Relaxed structures from a DFT study of these cases:
- (cyclopentadienyl)trimethoxohafnium adsorbed on wurtzite CoO(0001) with 5.7 bridging OH per nm² (a model of cobalt's native oxide)
- the reaction O-H* + HfCp(OMe)3 → O-Hf(C5H5)(OMe)2* + MeOH (HfCp(OMe)3 = (cyclopentadienyl)trimethoxohafnium) on wurtzite CoO(0001) with 5.7 bridging OH per nm² (a model of cobalt's native oxide)
- the reaction HfCp(OMe)3 → Hf(C5H5)(OMe)2* + OMe* (HfCp(OMe)3 = (cyclopentadienyl)trimethoxohafnium) on wurtzite CoO(0001) with 5.7 bridging OH per nm² (a model of cobalt's native oxide)
- the reaction O-H* + HfCp(OMe)3 → O-Hf(OMe)3* + CpH (HfCp(OMe)3 = (cyclopentadienyl)trimethoxohafnium) on wurtzite CoO(0001) with 5.7 bridging OH per nm² (a model of cobalt's native oxide)

They can include metastable forms and reference structures, such as a clean host or a free molecule. Learned potentials proposed many of the starting structures, and made any amorphous part.

A slab (C3Co48H24HfO59), relaxed in r2SCAN+rVV10 with the first 40 atoms held:
135
Lattice="12.7368 0 0 -6.3684 11.0304 0 0 0 30" pbc="T T F"
H 1.754 0.906 6.001
H 8.122 0.905 6.001
H 0.161 3.662 6
H 6.529 3.664 6.001
H -1.429 6.42 6.001
H 4.937 6.42 6.001
H -3.023 9.176 6.001
H 3.343 9.178 6.001
O 1.616 0.842 6.953
O 7.983 0.842 6.953
O 4.662 0.851 7.036
O 11.029 0.853 7.035
O 0.023 3.598 6.952
O 3.07 3.609 7.035
O 6.391 3.6 6.953
O 9.437 3.61 7.036
O -1.568 6.356 6.953
O 1.477 6.366 7.036
O 4.799 6.357 6.953
O 7.845 6.368 7.035
O -3.161 9.113 6.953
O -0.115 9.124 7.035
O 3.206 9.114 6.953
O 6.253 9.126 7.036
Co -0.131 1.685 7.573
Co 6.238 1.686 7.574
Co -1.722 4.443 7.574
Co 4.645 4.444 7.574
Co -3.314 7.199 7.574
Co 3.053 7.201 7.574
Co -4.906 9.958 7.574
Co 1.46 9.959 7.574
Co 3.228 1.888 7.74
Co 9.595 1.89 7.74
Co 1.635 4.645 7.739
Co 8.002 4.647 7.74
Co 0.044 7.403 7.741
Co 6.411 7.405 7.74
Co -1.55 10.16 7.74
Co 4.818 10.162 7.739
O 6.344 1.773 9.51
O -0.042 1.859 9.535
O 4.794 4.549 9.497
O -1.636 4.614 9.535
O 3.156 7.268 9.512
O -3.254 7.409 9.522
O 1.546 10.027 9.516
O -4.868 10.187 9.529
O 3.235 1.793 9.706
O 9.496 1.918 9.681
O 1.61 4.555 9.695
O 7.971 4.672 9.702
O 0.037 7.296 9.705
O 6.371 7.424 9.695
O -1.556 10.041 9.703
O 4.733 10.139 9.677
Co 7.936 0.841 10.136
Co 6.381 3.619 10.125
Co 4.775 6.389 10.128
Co 3.144 9.111 10.137
Co -0.058 3.692 10.226
Co -1.67 6.467 10.16
Co -3.283 9.253 10.164
Co 1.542 0.971 10.255
Co 11.096 0.976 10.281
Co 3.237 3.665 10.305
Co 4.823 0.856 10.362
Co 9.549 3.752 10.402
Co 1.63 6.387 10.397
Co 7.952 6.516 10.395
Co 0.031 9.127 10.405
Co 6.334 9.272 10.369
O 7.998 0.617 12.033
O 6.467 3.419 12.026
O 4.865 6.206 12.028
O 3.199 8.902 12.034
O -1.783 6.542 12.084
O -3.4 9.387 12.09
O 10.94 0.959 12.224
O 1.6 1.118 12.208
O -0.058 3.713 12.17
O 3.33 3.668 12.269
O 4.923 0.73 12.354
O 9.523 3.795 12.395
O 1.688 6.315 12.385
O 7.895 6.574 12.392
O 0.075 9.023 12.408
O 6.25 9.328 12.353
Co 6.569 1.667 12.831
Co 3.351 1.806 12.789
Co -0.177 1.873 12.774
Co 5.014 4.466 12.825
Co -3.241 7.581 12.842
Co 9.338 1.865 12.851
Co 1.632 4.413 12.907
Co 7.808 4.65 12.86
Co -1.579 4.753 12.873
Co -0.041 7.122 12.892
Co 3.37 7.176 12.854
Co 6.182 7.427 12.872
Co -1.641 9.889 12.867
Co 1.747 9.917 12.873
Co 4.532 10.135 12.869
Co -4.911 10.318 12.906
O 7.933 1.984 14.246
O -0.608 5.795 14.249
O 6.379 4.725 14.252
O 4.753 7.487 14.258
O -2.317 8.636 14.27
O 3.13 10.21 14.268
O -0.223 1.691 14.636
O 3.524 1.894 14.766
H 7.82 2.756 14.813
O 1.634 3.834 14.847
H 0.004 5.299 14.81
H 6.252 5.483 14.834
H 4.619 8.237 14.848
O -4.578 10.721 14.839
H -1.734 8.162 14.873
H 3.046 10.969 14.856
H -3.837 10.168 15.121
H 4.661 0.183 15.168
H 3.629 4.396 15.166
H 5.516 1.736 15.308
Hf 1.502 1.73 15.397
H 2.411 5.671 15.429
C 4.556 1.234 15.476
C 2.619 4.6 15.546
H 4.346 1.253 16.552
H 2.604 4.361 16.615
O 1.453 1.783 17.317
H -0.346 1.579 18.315
C 0.714 1.774 18.508
H 0.802 2.739 19.015
H 1.094 0.998 19.179

A slab (C8Co48H30HfO59), relaxed in r2SCAN+rVV10 with the first 40 atoms held:
146
Lattice="12.7368 0 0 -6.3684 11.0304 0 0 0 30" pbc="T T F"
H 1.754 0.906 6.001
H 8.122 0.905 6.001
H 0.161 3.662 6
H 6.529 3.664 6.001
H -1.429 6.42 6.001
H 4.937 6.42 6.001
H -3.023 9.176 6.001
H 3.343 9.178 6.001
O 1.616 0.842 6.953
O 7.983 0.842 6.953
O 4.662 0.851 7.036
O 11.029 0.853 7.035
O 0.023 3.598 6.952
O 3.07 3.609 7.035
O 6.391 3.6 6.953
O 9.437 3.61 7.036
O -1.568 6.356 6.953
O 1.477 6.366 7.036
O 4.799 6.357 6.953
O 7.845 6.368 7.035
O -3.161 9.113 6.953
O -0.115 9.124 7.035
O 3.206 9.114 6.953
O 6.253 9.126 7.036
Co -0.131 1.685 7.573
Co 6.238 1.686 7.574
Co -1.722 4.443 7.574
Co 4.645 4.444 7.574
Co -3.314 7.199 7.574
Co 3.053 7.201 7.574
Co -4.906 9.958 7.574
Co 1.46 9.959 7.574
Co 3.228 1.888 7.74
Co 9.595 1.89 7.74
Co 1.635 4.645 7.739
Co 8.002 4.647 7.74
Co 0.044 7.403 7.741
Co 6.411 7.405 7.74
Co -1.55 10.16 7.74
Co 4.818 10.162 7.739
O 6.328 1.781 9.513
O -0.06 1.864 9.541
O 4.784 4.547 9.5
O -1.627 4.618 9.532
O 3.16 7.285 9.51
O -3.258 7.42 9.515
O 1.549 10.044 9.512
O -4.871 10.202 9.529
O 3.217 1.789 9.71
O 9.513 1.921 9.689
O 1.617 4.551 9.703
O 7.975 4.674 9.702
O 0.043 7.313 9.7
O 6.368 7.417 9.689
O -1.552 10.062 9.701
O 4.719 10.165 9.677
Co 7.931 0.861 10.118
Co 6.379 3.628 10.125
Co 4.769 6.39 10.126
Co -1.666 6.479 10.133
Co 3.141 9.125 10.146
Co -3.277 9.267 10.144
Co -0.056 3.695 10.234
Co 1.521 0.985 10.272
Co 11.098 0.983 10.335
Co 3.239 3.652 10.327
Co 6.32 9.274 10.335
Co 4.809 0.868 10.382
Co 9.556 3.759 10.399
Co 1.633 6.394 10.381
Co 7.954 6.521 10.388
Co 0.032 9.147 10.398
O 8.002 0.644 12.017
O 6.489 3.43 12.027
O 4.85 6.201 12.026
O -1.772 6.556 12.049
O 3.196 8.914 12.044
O -3.38 9.394 12.069
O 1.545 1.162 12.23
O -0.061 3.717 12.186
O 10.986 0.984 12.3
O 3.363 3.631 12.297
O 6.221 9.296 12.303
O 4.891 0.761 12.377
O 9.538 3.809 12.396
O 1.688 6.327 12.365
O 7.9 6.584 12.381
O 0.078 9.066 12.391
Co 6.556 1.671 12.824
Co 9.331 1.879 12.837
Co 5.032 4.471 12.825
Co -3.231 7.582 12.832
Co -4.911 10.296 12.793
Co 3.299 1.782 12.9
Co -0.153 1.929 12.884
Co 1.668 4.429 12.875
Co 7.826 4.665 12.857
Co -1.566 4.796 12.852
Co -0.039 7.171 12.868
Co 3.367 7.184 12.859
Co 6.179 7.416 12.867
Co -1.646 9.918 12.915
Co 1.746 9.946 12.866
Co 4.543 10.127 12.888
O 7.917 1.978 14.244
O 6.398 4.749 14.248
O -0.589 5.852 14.231
O -2.235 8.566 14.211
O 4.756 7.477 14.258
O 3.121 10.237 14.267
O -5.133 10.848 14.617
O 1.543 3.681 14.711
H 7.773 2.756 14.797
H 0.07 5.377 14.756
H 6.27 5.511 14.826
H -1.671 8.095 14.833
O 3.349 1.525 14.868
O -0.465 1.912 14.863
H 4.65 8.211 14.875
H 3.014 10.991 14.857
H 10.299 2.523 14.989
H 5.4 1.55 15.134
H -5.357 10.116 15.227
H 2.196 4.085 15.298
H -1.241 3.763 15.439
C -1.469 2.693 15.48
H 4.588 3.093 15.481
C 4.495 2.002 15.558
Hf 1.426 1.632 15.664
H 11.156 2.396 16.529
H 6.594 8.155 16.524
H 4.443 1.727 16.615
C 6.879 9.137 16.881
H 4.947 10.233 16.901
H -3.656 8.94 17.133
C 6.014 10.223 17.084
O 1.874 2.761 17.192
C -4.548 9.545 17.218
C 0.41 0.293 17.535
C -4.591 10.883 17.627
H 0 1.176 18.013
H 2.594 0.392 18.087
C 2.177 2.962 18.538
H 3.229 2.729 18.743
H 2.005 4.008 18.812
H 1.56 2.33 19.187
